Relaxed surfaces of Hf5B8AuBi (P3m1)

Miller indices refer to the conventional cell with roughly a = 3.2 Å, c = 21.6 Å. A slab's termination, or an adsorbate's site, needn't be the most stable one. Unless it was free, the lattice is the bulk crystal's, which may come from another functional.

A (0001) slab (1 Au, 8 B, 1 Bi and 5 Hf atoms), relaxed in r2SCAN with the first 7 atoms held:
15
Lattice="3.1717 0 0 -1.5859 2.7468 0 0 0 33.4663" pbc="T T F"
Hf 0 0 13.449
B 1.586 0.916 15.176
B 0 1.831 15.172
Hf 0 0 16.904
B 1.586 0.916 18.64
B 0 1.831 18.634
Hf 0 0 20.369
Bi 0 1.831 7.484
Hf 0 0 10.036
B 1.586 0.916 11.709
B 0 1.831 11.717
B 1.586 0.916 22.116
B 0 1.831 22.098
Hf 0 0 23.801
Au 0 1.831 25.953

A (11-20) slab (7 Au, 56 B, 7 Bi and 35 Hf atoms), relaxed in r2SCAN:
105
Lattice="5.4936 0 0 0 21.47 0 0 0 24.5152" pbc="T T F"
Bi 1.753 12.452 6.717
Hf 0.043 14.928 7.334
Hf 0.054 6.625 7.425
Hf 0.019 3.414 7.501
B 3.648 16.354 7.542
Hf 0.009 18.074 7.497
Hf 0.01 21.466 7.494
B 1.887 1.708 7.608
B 3.622 1.716 7.611
B 1.864 5.133 7.57
B 3.654 5.165 7.56
Au 1.709 9.006 7.626
B 1.864 16.389 7.558
B 1.884 19.76 7.615
B 3.622 19.752 7.616
Bi 4.531 12.131 8.315
Au 4.559 8.953 8.795
Hf 2.742 14.63 8.929
Hf 2.735 6.842 9.023
B 0.914 1.709 9.1
B 4.593 1.708 9.097
Hf 2.754 3.45 9.081
B 4.589 5.145 9.092
B 0.914 5.168 9.103
B 0.915 16.295 9.094
B 4.581 16.313 9.082
Hf 2.75 18.015 9.094
B 0.913 19.754 9.109
B 4.59 19.755 9.106
Hf 2.752 21.466 9.105
Bi 1.778 12.039 10.424
Hf 5.483 14.569 10.62
B 1.83 1.721 10.688
B 3.673 1.727 10.689
Hf 0.003 3.463 10.698
B 1.829 5.195 10.68
B 3.669 5.223 10.675
Hf 0 6.889 10.655
Au 1.889 9.07 10.706
B 1.824 16.231 10.67
B 3.659 16.213 10.667
Hf 5.493 17.982 10.701
B 1.827 19.735 10.693
B 3.672 19.733 10.693
Hf 0.004 21.466 10.696
B 0.926 1.724 12.258
B 4.577 1.72 12.258
Hf 2.75 3.475 12.258
B 0.918 5.228 12.258
B 4.578 5.201 12.258
Hf 2.747 6.89 12.258
Au 4.616 9.07 12.258
Bi 4.571 12.047 12.258
Hf 2.739 14.526 12.258
B 0.91 16.203 12.258
B 4.57 16.215 12.258
Hf 2.744 17.962 12.258
B 0.924 19.73 12.258
B 4.575 19.73 12.258
Hf 2.751 21.465 12.258
B 1.83 1.721 13.827
B 3.673 1.727 13.826
Hf 0.003 3.463 13.817
B 1.829 5.195 13.836
B 3.669 5.223 13.84
Au 1.889 9.07 13.809
B 1.824 16.231 13.845
B 3.659 16.213 13.848
Hf 5.493 17.982 13.814
B 1.827 19.735 13.823
B 3.672 19.733 13.822
Hf 0.004 21.466 13.819
Hf 0 6.889 13.86
Hf 5.483 14.569 13.895
Bi 1.778 12.039 14.091
B 0.914 1.709 15.415
B 4.593 1.708 15.418
Hf 2.754 3.45 15.434
B 4.589 5.145 15.423
B 0.914 5.168 15.412
B 0.915 16.295 15.421
B 4.581 16.313 15.434
Hf 2.75 18.015 15.421
B 0.913 19.754 15.407
B 4.59 19.755 15.409
Hf 2.752 21.466 15.41
Hf 2.735 6.842 15.492
Hf 2.742 14.63 15.587
Au 4.559 8.953 15.72
Bi 4.531 12.131 16.2
B 1.887 1.708 16.907
B 3.622 1.716 16.904
B 1.864 5.133 16.945
Au 1.709 9.006 16.889
B 1.884 19.76 16.901
B 3.622 19.752 16.899
Hf 0.019 3.414 17.014
B 3.654 5.165 16.955
B 1.864 16.389 16.957
B 3.648 16.354 16.973
Hf 0.009 18.074 17.019
Hf 0.01 21.466 17.021
Hf 0.054 6.625 17.09
Hf 0.043 14.928 17.181
Bi 1.753 12.452 17.798

A (11-23) slab (7 Au, 56 B, 7 Bi and 35 Hf atoms), relaxed in r2SCAN with the first 47 atoms held:
105
Lattice="5.4936 0 0 2.7468 21.9908 0 0 0 28.2849" pbc="T T F"
Hf 5.494 2.012 11.832
Hf 5.494 16.903 11.884
Bi 4.578 10.752 12.145
B 1.831 3.694 12.205
B 3.662 3.713 12.209
B 3.662 18.589 12.257
B 7.325 18.586 12.256
Hf 5.494 5.341 12.57
Hf 5.494 20.276 12.631
Hf 2.747 13.217 12.691
Au 1.831 7.477 13.043
B 3.662 21.971 13.007
B 7.325 21.966 13.005
B 4.578 14.864 13.056
B 6.409 14.86 13.055
Hf 2.747 1.669 13.381
Hf 2.747 16.56 13.432
Bi 1.831 10.409 13.693
B 0.916 3.37 13.758
B 4.578 3.35 13.753
B 4.578 18.243 13.805
B 6.409 18.246 13.805
Hf 2.747 4.998 14.118
Hf 5.494 12.874 14.239
Hf 2.747 19.933 14.179
Au 4.578 7.134 14.592
B 1.831 14.521 14.604
B 3.662 14.517 14.603
B 4.578 21.623 14.554
B 6.409 21.628 14.555
Hf 5.494 1.326 14.929
Hf 5.494 16.217 14.98
Bi 4.578 10.066 15.242
B 1.831 3.007 15.302
B 3.662 3.027 15.306
B 3.662 17.903 15.354
B 7.325 17.9 15.353
Hf 5.494 4.655 15.667
Hf 5.494 19.59 15.728
Hf 2.747 12.531 15.788
Au 1.831 6.791 16.14
B 3.662 21.285 16.103
B 7.325 21.28 16.102
B 4.578 14.178 16.153
B 6.409 14.173 16.152
Hf 2.747 0.983 16.477
Hf 2.747 15.874 16.528
Bi 1.825 12.409 6.974
Hf 5.526 14.696 7.952
Bi 4.616 11.775 8.421
B 3.647 16.035 8.458
B 7.356 16.061 8.491
Hf 5.505 17.707 8.777
B 3.622 19.304 9.258
B 7.373 19.316 9.259
Hf 2.751 14.068 9.47
Hf 5.503 20.993 9.514
B 0.87 0.656 10.006
B 4.631 0.652 10.002
B 6.41 15.627 9.965
B 4.585 15.652 9.959
Hf 2.758 2.347 10.272
Bi 1.816 11.171 10.265
Hf 2.75 17.295 10.338
B 0.892 4.048 10.721
B 4.611 4.013 10.725
B 4.587 18.975 10.718
B 6.407 18.973 10.72
Hf 2.79 5.503 10.929
Hf 5.494 13.616 11.101
Hf 2.748 20.637 11.092
B 1.842 0.316 11.452
B 3.656 0.317 11.455
B 3.664 15.207 11.49
B 7.322 15.226 11.499
Au 4.417 7.71 11.62
B 4.573 2.658 16.848
B 0.919 2.676 16.854
B 4.587 17.567 16.908
B 6.403 17.567 16.908
Hf 2.74 4.305 17.225
Bi 1.513 9.719 17.284
Hf 2.749 19.239 17.279
Hf 5.538 12.391 17.474
Au 4.626 6.411 17.642
B 3.636 13.824 17.636
B 1.869 13.858 17.631
B 4.587 20.906 17.647
B 6.404 20.907 17.645
Hf 5.494 0.611 18.036
Hf 5.498 15.536 18.083
B 1.836 2.258 18.39
B 3.655 2.279 18.387
B 3.618 17.225 18.356
B 7.375 17.23 18.358
Hf 5.479 3.877 18.801
Hf 5.498 18.893 18.847
B 3.619 20.593 19.106
B 7.373 20.585 19.106
Au 1.819 5.824 19.478
Hf 2.757 0.221 19.577
B 0.901 1.943 19.895
B 4.603 1.914 19.886
Hf 2.783 3.303 20.353
Au 4.46 5.622 20.621

A (11-23) slab (7 Au, 56 B, 7 Bi and 35 Hf atoms), relaxed in r2SCAN with the first 46 atoms held:
105
Lattice="5.4936 0 0 2.7468 21.9908 0 0 0 27.7387" pbc="T T F"
Bi 4.578 10.752 11.599
B 1.831 3.694 11.659
B 3.662 3.713 11.663
B 3.662 18.589 11.711
B 7.325 18.586 11.71
Hf 5.494 5.341 12.024
Hf 2.747 13.217 12.145
Hf 5.494 20.276 12.085
Au 1.831 7.477 12.497
B 4.578 14.864 12.51
B 6.409 14.86 12.509
B 3.662 21.971 12.46
B 7.325 21.966 12.459
Hf 2.747 1.669 12.834
Hf 2.747 16.56 12.886
Bi 1.831 10.409 13.147
B 0.916 3.37 13.211
B 4.578 3.35 13.207
B 4.578 18.243 13.259
B 6.409 18.246 13.259
Hf 2.747 4.998 13.572
Hf 2.747 19.933 13.633
Hf 5.494 12.874 13.693
Au 4.578 7.134 14.045
B 4.578 21.623 14.007
B 6.409 21.628 14.009
B 1.831 14.521 14.058
B 3.662 14.517 14.057
Hf 5.494 1.326 14.383
Hf 5.494 16.217 14.434
Bi 4.578 10.066 14.695
B 1.831 3.007 14.755
B 3.662 3.027 14.76
B 3.662 17.903 14.808
B 7.325 17.9 14.807
Hf 5.494 4.655 15.12
Hf 2.747 12.531 15.242
Hf 5.494 19.59 15.181
Au 1.831 6.791 15.594
B 4.578 14.178 15.606
B 6.409 14.173 15.605
B 3.662 21.285 15.557
B 7.325 21.28 15.556
Hf 2.747 0.983 15.931
Hf 2.747 15.874 15.982
Bi 1.831 9.723 16.244
Hf 5.473 14.732 7.426
Bi 4.629 11.926 7.825
B 3.644 16.01 7.921
B 7.367 16 7.923
Hf 5.495 17.722 8.248
B 3.624 19.296 8.708
B 7.37 19.296 8.709
Hf 2.766 14.059 9.018
Hf 5.5 21 8.973
B 6.408 15.635 9.427
B 4.584 15.656 9.434
B 0.871 0.657 9.457
B 4.626 0.653 9.451
Bi 1.857 11.203 9.558
Hf 2.76 2.35 9.722
Hf 2.746 17.292 9.786
B 4.607 4.019 10.175
B 0.893 4.055 10.172
B 4.586 18.979 10.178
B 6.406 18.976 10.178
Hf 2.79 5.506 10.383
Hf 5.489 13.613 10.542
Hf 2.749 20.64 10.538
B 1.841 0.319 10.906
B 3.657 0.32 10.909
B 3.664 15.218 10.958
B 7.319 15.226 10.962
Au 4.416 7.711 11.074
Hf 5.496 2.027 11.269
Hf 5.496 16.907 11.364
B 0.922 2.684 16.305
B 4.574 2.658 16.296
B 4.586 17.569 16.362
B 6.404 17.568 16.362
Hf 2.755 4.319 16.677
Hf 2.747 19.241 16.734
Hf 5.492 12.374 16.963
Au 4.655 6.529 17.134
B 1.864 13.85 17.087
B 3.637 13.845 17.091
B 4.586 20.909 17.102
B 6.404 20.911 17.1
Hf 5.496 0.613 17.491
Hf 5.493 15.539 17.547
B 1.836 2.269 17.841
B 3.657 2.29 17.837
B 3.619 17.227 17.81
B 7.376 17.229 17.811
Bi 4.641 9.502 17.939
Hf 5.474 3.897 18.239
Hf 5.498 18.896 18.304
B 3.62 20.598 18.561
B 7.372 20.588 18.562
Au 1.805 5.839 18.918
Hf 2.758 0.229 19.031
B 4.607 1.928 19.333
B 0.899 1.958 19.343
Hf 2.786 3.319 19.798
Au 4.437 5.655 20.042

A (11-22) slab (7 Au, 56 B, 7 Bi and 35 Hf atoms), relaxed in r2SCAN with the first 41 atoms held:
105
Lattice="5.4936 0 0 0 21.703 0 0 0 26.7427" pbc="T T F"
Au 4.578 8.271 11.399
B 1.831 19.064 11.39
B 3.662 19.067 11.39
Hf 0 20.777 11.643
Bi 4.578 11.243 11.838
B 1.831 0.786 11.896
B 3.662 0.792 11.897
Hf 0 2.502 12.149
Hf 2.747 13.74 12.207
B 1.831 4.206 12.401
B 3.662 4.226 12.404
B 0.916 15.404 12.452
B 4.578 15.409 12.453
Hf 0 5.875 12.648
Hf 2.747 17.127 12.707
Au 1.831 8.039 12.967
B 0.916 18.836 12.959
B 4.578 18.833 12.959
Hf 2.747 20.545 13.212
Bi 1.831 11.011 13.406
B 0.916 0.56 13.466
B 4.578 0.554 13.465
Hf 2.747 2.27 13.718
Hf 0 13.509 13.775
B 0.916 3.994 13.973
B 4.578 3.974 13.97
B 1.831 15.177 14.022
B 3.662 15.173 14.021
Hf 2.747 5.643 14.216
Hf 0 16.895 14.276
Au 4.578 7.808 14.536
B 1.831 18.601 14.528
B 3.662 18.604 14.528
Hf 0 20.314 14.781
B 1.831 0.322 15.033
B 3.662 0.328 15.034
Bi 4.578 10.779 14.975
Hf 0 2.038 15.287
Hf 2.747 13.277 15.344
B 1.831 3.743 15.539
B 3.662 3.762 15.542
Hf 5.471 14.895 7.401
B 1.873 16.202 7.801
B 3.645 16.21 7.798
Bi 4.594 12.113 7.95
Hf 0.004 17.941 8.002
B 1.877 19.551 8.347
B 3.624 19.551 8.347
Hf 0.008 21.266 8.485
B 1.879 1.235 8.845
B 3.619 1.239 8.851
Hf 0.015 2.945 8.994
Hf 2.77 14.346 9.033
B 1.855 4.635 9.325
B 3.649 4.669 9.319
B 0.915 15.951 9.326
B 4.586 15.972 9.332
Hf 0.045 6.139 9.434
Bi 1.811 11.54 9.644
Hf 2.747 17.631 9.562
B 0.912 19.338 9.834
B 4.587 19.342 9.833
Au 1.668 8.42 9.963
Hf 2.75 21.024 10.072
B 0.91 1.013 10.324
B 4.588 1.012 10.321
Hf 2.75 2.736 10.559
Hf 5.488 14.007 10.579
B 0.914 4.427 10.845
B 4.585 4.405 10.832
B 3.666 15.647 10.884
B 1.825 15.657 10.886
Hf 2.743 6.095 11.025
Hf 0.003 17.362 11.164
B 0.913 14.941 15.58
B 4.579 14.963 15.582
Hf 0.004 5.418 15.804
Hf 2.747 16.639 15.864
Au 1.904 7.628 16.092
B 0.91 18.378 16.103
B 4.586 18.381 16.105
Hf 2.748 20.076 16.358
B 0.911 0.072 16.603
B 4.587 0.068 16.606
Hf 2.749 1.789 16.876
Bi 1.99 10.636 17.04
B 0.915 3.498 17.095
B 4.586 3.465 17.099
Hf 0 13.228 17.07
B 1.855 14.722 17.089
B 3.639 14.704 17.092
Hf 2.754 5.138 17.398
Hf 0.004 16.436 17.431
B 1.882 18.142 17.574
B 3.618 18.14 17.572
Au 4.611 7.257 17.869
Hf 0.008 19.846 17.945
B 1.88 21.553 18.083
B 3.62 21.562 18.081
Hf 0.016 1.529 18.434
Bi 4.752 10.335 18.418
B 1.859 3.246 18.603
B 3.648 3.276 18.625
Hf 0.034 4.699 18.957
Au 1.72 6.989 19.099

A (11-22) slab (7 Au, 56 B, 7 Bi and 35 Hf atoms), relaxed in r2SCAN with the first 41 atoms held:
105
Lattice="5.4936 0 0 0 21.703 0 0 0 27.1117" pbc="T T F"
Hf 2.747 6.107 11.448
Hf 0 17.359 11.507
Au 4.578 8.271 11.768
B 1.831 19.064 11.759
B 3.662 19.067 11.759
Hf 0 20.777 12.012
Bi 4.578 11.243 12.207
B 1.831 0.786 12.265
B 3.662 0.792 12.266
Hf 0 2.502 12.518
Hf 2.747 13.74 12.576
B 1.831 4.206 12.77
B 3.662 4.226 12.773
B 0.916 15.404 12.821
B 4.578 15.409 12.822
Hf 0 5.875 13.017
Hf 2.747 17.127 13.076
Au 1.831 8.039 13.336
B 0.916 18.836 13.328
B 4.578 18.833 13.328
Hf 2.747 20.545 13.581
B 0.916 0.56 13.835
B 4.578 0.554 13.834
Bi 1.831 11.011 13.775
Hf 2.747 2.27 14.087
Hf 0 13.509 14.144
B 0.916 3.994 14.342
B 4.578 3.974 14.339
B 1.831 15.177 14.391
B 3.662 15.173 14.39
Hf 2.747 5.643 14.585
Hf 0 16.895 14.645
Au 4.578 7.808 14.905
B 1.831 18.601 14.897
B 3.662 18.604 14.897
Hf 0 20.314 15.15
Bi 4.578 10.779 15.344
B 1.831 0.322 15.402
B 3.662 0.328 15.403
Hf 0 2.038 15.656
Hf 2.747 13.277 15.713
Bi 1.811 12.529 6.904
Hf 0.032 14.871 7.746
B 3.647 16.245 8.153
B 1.863 16.273 8.182
Bi 4.596 11.981 8.387
Hf 0.012 17.936 8.351
B 1.881 19.576 8.718
B 3.622 19.565 8.716
Hf 0.01 21.267 8.85
B 1.884 1.243 9.219
B 3.619 1.249 9.221
Hf 2.754 14.355 9.3
Hf 0.017 2.953 9.367
B 1.863 4.652 9.708
B 3.645 4.685 9.701
B 0.918 15.947 9.686
B 4.586 15.971 9.677
Hf 0.049 6.148 9.811
Hf 2.751 17.638 9.937
Bi 1.808 11.526 10.227
B 0.913 19.339 10.199
B 4.587 19.341 10.196
Au 1.678 8.417 10.34
Hf 2.749 21.027 10.45
B 0.911 1.015 10.693
B 4.59 1.014 10.689
Hf 2.751 2.742 10.934
Hf 0 14.018 10.959
B 0.916 4.432 11.217
B 4.585 4.411 11.204
B 3.665 15.638 11.236
B 1.829 15.656 11.243
B 1.828 3.737 15.901
B 3.669 3.762 15.908
B 0.915 14.962 15.941
B 4.58 14.973 15.95
Hf 0.007 5.416 16.161
Hf 2.75 16.649 16.226
Au 1.868 7.652 16.46
B 0.911 18.381 16.472
B 4.588 18.381 16.472
Hf 2.749 20.075 16.724
B 0.91 0.066 16.97
B 4.588 0.064 16.972
Hf 2.75 1.784 17.238
Bi 1.553 10.612 17.397
Hf 0.043 13.263 17.391
B 1.865 14.733 17.449
B 0.911 3.479 17.463
B 4.584 3.46 17.469
B 3.64 14.701 17.459
Hf 2.73 5.115 17.753
Hf 0.007 16.438 17.789
B 1.883 18.149 17.941
B 3.619 18.143 17.94
Au 4.557 7.11 18.271
Hf 0.006 19.842 18.312
B 1.881 21.552 18.449
B 3.619 21.56 18.448
Hf 0.012 1.513 18.8
B 1.86 3.229 18.98
B 3.647 3.26 18.989
Hf 0.041 4.653 19.343
Au 1.689 7.007 19.413

A (11-21) slab (7 Au, 56 B, 7 Bi and 35 Hf atoms), relaxed in r2SCAN with the first 41 atoms held:
105
Lattice="5.4936 0 0 2.7468 21.5285 0 0 0 25.8496" pbc="T T F"
B 3.662 15.996 10.973
B 7.325 16.001 10.973
Hf 5.494 17.733 11.101
B 3.662 19.456 11.229
B 7.325 19.452 11.228
Hf 5.494 21.179 11.356
B 0.916 1.382 11.484
B 4.578 1.376 11.483
Hf 2.747 3.106 11.611
B 0.916 4.844 11.739
B 4.578 4.824 11.738
Hf 2.747 6.507 11.862
Au 4.578 8.689 12.023
Bi 4.578 11.684 12.245
Hf 2.747 14.202 12.431
B 4.578 15.884 12.555
B 6.409 15.88 12.555
Hf 2.747 17.617 12.683
B 4.578 19.336 12.81
B 6.409 19.339 12.81
Hf 2.747 21.062 12.937
B 1.831 1.259 13.065
B 3.662 1.265 13.065
Hf 5.494 2.99 13.193
B 1.831 4.707 13.32
B 3.662 4.727 13.321
Hf 5.494 6.39 13.444
Au 1.831 8.572 13.605
Bi 1.831 11.567 13.826
Hf 5.494 14.085 14.012
B 3.662 15.763 14.136
B 7.325 15.767 14.136
Hf 5.494 17.5 14.264
B 3.662 19.222 14.392
B 7.325 19.219 14.391
Hf 5.494 20.945 14.519
B 0.916 1.148 14.647
B 4.578 1.143 14.646
Hf 2.747 2.873 14.774
B 0.916 4.611 14.903
B 4.578 4.591 14.901
Bi 1.816 12.642 6.74
Hf 5.53 14.961 7.533
B 3.645 16.359 7.849
B 7.358 16.393 7.87
Hf 5.503 18.064 7.917
B 3.622 19.718 8.16
B 7.375 19.727 8.159
Hf 5.502 21.429 8.167
Bi 4.575 12.111 8.296
B 0.872 1.601 8.412
B 4.631 1.593 8.41
Hf 2.763 3.302 8.429
B 0.905 5.041 8.625
B 4.607 5.007 8.633
Hf 2.794 6.505 8.603
Au 4.47 8.836 8.957
Hf 2.752 14.542 9.124
B 4.583 16.201 9.384
B 6.414 16.179 9.394
Hf 2.751 17.888 9.518
B 4.587 19.607 9.65
B 6.406 19.606 9.653
Hf 2.749 21.307 9.78
B 1.842 1.48 9.896
B 3.658 1.482 9.9
Hf 5.497 3.215 10.011
B 1.839 4.899 10.153
B 3.659 4.924 10.165
Hf 5.484 6.589 10.22
Au 1.84 8.702 10.197
Bi 1.769 11.807 10.326
Hf 5.486 14.351 10.79
Hf 2.744 6.286 15.042
Au 4.616 8.479 15.159
Hf 2.74 13.99 15.707
B 4.584 15.691 15.718
B 6.41 15.679 15.708
Hf 2.751 17.385 15.858
B 4.588 19.124 15.978
B 6.406 19.124 15.976
Bi 4.521 11.455 16.093
Hf 2.749 20.83 16.102
B 1.842 1.007 16.232
B 3.657 1.01 16.229
Hf 5.496 2.744 16.372
B 1.838 4.43 16.478
B 3.66 4.457 16.471
Hf 5.493 6.116 16.65
Au 1.803 8.246 17.045
B 7.361 15.613 17.245
Hf 5.543 14.14 17.326
B 3.654 15.577 17.253
Hf 5.505 17.309 17.446
B 3.619 19.005 17.462
B 7.376 19.012 17.463
B 0.872 0.909 17.717
B 4.63 0.901 17.719
Hf 5.503 20.714 17.708
Bi 1.713 11.556 17.757
Hf 2.761 2.597 17.948
B 4.605 4.319 17.997
B 0.9 4.35 18.013
Hf 2.781 5.789 18.244
Au 4.449 8.104 18.199

A (11-21) slab (7 Au, 56 B, 7 Bi and 35 Hf atoms), relaxed in r2SCAN with the first 41 atoms held:
105
Lattice="5.4936 0 0 2.7468 21.5285 0 0 0 25.8849" pbc="T T F"
Hf 5.494 17.733 10.915
B 3.662 19.456 11.043
B 7.325 19.452 11.042
Hf 5.494 21.179 11.17
B 0.916 1.382 11.298
B 4.578 1.376 11.297
Hf 2.747 3.106 11.425
B 0.916 4.844 11.553
B 4.578 4.824 11.552
Hf 2.747 6.507 11.676
Au 4.578 8.689 11.837
Bi 4.578 11.684 12.059
Hf 2.747 14.202 12.245
B 4.578 15.884 12.369
B 6.409 15.88 12.369
Hf 2.747 17.617 12.497
B 4.578 19.336 12.624
B 6.409 19.339 12.624
Hf 2.747 21.062 12.751
B 1.831 1.259 12.879
B 3.662 1.265 12.879
Hf 5.494 2.99 13.007
B 1.831 4.707 13.134
B 3.662 4.727 13.135
Hf 5.494 6.39 13.258
Au 1.831 8.572 13.419
Bi 1.831 11.567 13.64
Hf 5.494 14.085 13.826
B 3.662 15.763 13.95
B 7.325 15.767 13.95
Hf 5.494 17.5 14.078
B 3.662 19.222 14.206
B 7.325 19.219 14.205
Hf 5.494 20.945 14.333
B 0.916 1.148 14.461
B 4.578 1.143 14.46
Hf 2.747 2.873 14.588
B 0.916 4.611 14.717
B 4.578 4.591 14.715
Hf 2.747 6.273 14.839
Au 4.578 8.455 15.001
Hf 5.472 14.972 7.372
B 3.641 16.321 7.666
B 7.365 16.311 7.668
Hf 5.494 18.069 7.741
B 3.623 19.708 7.969
B 7.371 19.707 7.97
Hf 5.5 21.432 7.983
Bi 4.609 12.221 8.077
B 0.873 1.6 8.225
B 4.628 1.594 8.222
Hf 2.764 3.303 8.244
B 0.905 5.046 8.44
B 4.608 5.009 8.448
Hf 2.796 6.508 8.424
Au 4.469 8.844 8.775
Hf 2.772 14.544 9.037
B 4.582 16.201 9.21
B 6.409 16.181 9.205
Hf 2.745 17.878 9.316
B 4.585 19.611 9.465
B 6.405 19.606 9.467
Hf 2.749 21.305 9.585
B 1.842 1.482 9.711
B 3.658 1.482 9.714
Hf 5.497 3.215 9.822
Bi 1.792 11.801 9.928
B 1.838 4.9 9.968
B 3.66 4.924 9.98
Hf 5.484 6.591 10.035
Au 1.839 8.707 10.012
Hf 5.479 14.342 10.596
B 3.664 16 10.783
B 7.317 16.007 10.785
Hf 2.72 14 15.522
B 4.577 15.689 15.53
B 6.404 15.671 15.527
Bi 4.603 11.48 15.679
Hf 2.747 17.384 15.677
B 4.586 19.125 15.791
B 6.405 19.126 15.789
Hf 2.748 20.833 15.919
B 1.841 1.01 16.047
B 3.658 1.012 16.044
Hf 5.497 2.745 16.19
B 1.84 4.432 16.293
B 3.662 4.462 16.285
Hf 5.493 6.122 16.476
Au 1.853 8.24 16.813
B 3.645 15.595 17.062
B 7.354 15.608 17.069
Hf 5.502 14.148 17.213
Hf 5.503 17.324 17.265
B 3.619 19.009 17.278
B 7.374 19.013 17.278
Bi 1.861 11.305 17.416
B 0.874 0.911 17.533
B 4.627 0.901 17.536
Hf 5.501 20.721 17.525
Hf 2.764 2.601 17.765
B 4.608 4.322 17.81
B 0.906 4.355 17.826
Hf 2.795 5.808 18.051
Au 4.494 8.152 18.055
Bi 4.648 11.746 18.872

A (10-12) slab (4 Au, 32 B, 4 Bi and 20 Hf atoms), relaxed in r2SCAN with the first 23 atoms held:
60
Lattice="3.1717 0 0 0 22.1617 0 0 0 25.674" pbc="T T F"
B 1.586 0.548 11.05
B 0 4.119 11.018
B 1.586 15.544 11.106
Hf 0 20.801 11.506
B 1.586 3.911 11.91
Au 0 7.873 11.979
B 0 15.312 11.992
B 1.586 18.897 11.964
Hf 0 1.996 12.365
Hf 1.586 13.456 12.462
Bi 0 10.783 12.723
B 1.586 0.089 12.822
B 0 18.673 12.852
Hf 0 5.3 13.21
Hf 1.586 16.773 13.311
B 1.586 3.438 13.679
B 0 22.029 13.711
B 0 14.863 13.767
Hf 1.586 20.12 14.167
B 0 3.23 14.571
Au 1.586 7.192 14.64
B 0 18.216 14.625
B 1.586 14.632 14.653
B 1.586 1.294 7.837
Hf 0 6.512 7.971
Hf 1.586 18.042 8.115
B 0 1.175 8.333
B 1.586 4.9 8.478
B 0 16.33 8.563
Hf 1.586 21.405 8.911
Au 1.586 8.535 9.129
B 0 4.606 9.271
B 1.586 15.991 9.282
B 0 19.535 9.327
Bi 1.586 11.621 9.512
Hf 1.586 2.692 9.696
Hf 0 14.208 9.814
B 0 0.759 10.161
B 1.586 19.303 10.2
Hf 1.586 6.023 10.593
Hf 0 17.453 10.708
Hf 1.586 1.306 14.962
Hf 0 12.757 15.106
B 1.586 18.001 15.51
B 0 21.62 15.475
Bi 1.586 10.049 15.832
Hf 1.586 4.579 15.928
Hf 0 16.066 15.98
B 1.586 21.391 16.346
B 0 2.759 16.393
B 1.586 14.179 16.42
Hf 0 19.515 16.76
B 1.586 2.419 17.115
Au 0 6.559 17.146
B 0 13.855 17.195
B 1.586 17.591 17.349
Hf 0 0.712 17.559
B 0 17.477 17.846
Hf 1.586 12.338 17.922
Bi 0 9.893 18.988

A (01-13) slab (4 Au, 32 B, 4 Bi and 20 Hf atoms), relaxed in r2SCAN with the first 26 atoms held:
60
Lattice="3.1717 0 0 -1.5859 22.997 0 0 0 27.8429" pbc="T T F"
Bi 0 12.578 11.573
B 0 21.057 12.242
B 0 5.519 12.321
Hf 0 15.592 12.378
Hf 0 0.001 12.478
Hf 1.586 7.404 12.579
Au 0 9.774 12.65
B 1.586 17.494 12.629
B 1.586 1.945 12.713
B 0 17.818 13.485
B 0 2.278 13.565
Hf 1.586 19.772 13.716
Hf 1.586 4.22 13.801
B 0 6.157 14.038
B 0 21.71 13.953
Bi 1.586 13.563 14.138
B 1.586 22.041 14.807
B 1.586 6.503 14.886
Hf 1.586 16.576 14.943
Hf 1.586 0.985 15.042
Hf 0 8.388 15.143
Au 1.586 10.758 15.214
B 0 18.479 15.193
B 0 2.929 15.277
B 1.586 18.803 16.05
B 1.586 3.262 16.13
B 1.586 15.714 7.871
B 0 15.899 8.324
Hf 1.586 17.941 8.637
B 0 19.72 8.961
B 1.586 20.127 9.645
Hf 1.586 14.644 9.881
Hf 0 22.067 9.939
B 0 16.556 10.066
B 0 0.872 10.247
B 1.586 1.316 10.933
B 1.586 16.869 10.921
Hf 0 18.801 11.212
Hf 0 3.267 11.281
B 1.586 20.753 11.388
B 1.586 5.109 11.58
Hf 0 20.786 16.226
Hf 0 5.205 16.323
B 1.586 7.121 16.622
B 1.586 22.69 16.581
Bi 0 14.681 17.068
B 1.586 0.128 17.271
B 0 7.467 17.462
Hf 0 17.67 17.508
Hf 0 1.948 17.576
Hf 1.586 9.368 17.684
B 1.586 3.889 17.904
Au 0 11.717 18.073
B 0 4.33 18.583
Hf 1.586 6.125 18.891
B 0 8.061 19.191
Bi 1.586 16.476 19.827
B 1.586 8.529 19.889
Hf 0 10.149 20.377
Au 1.586 12.38 20.786
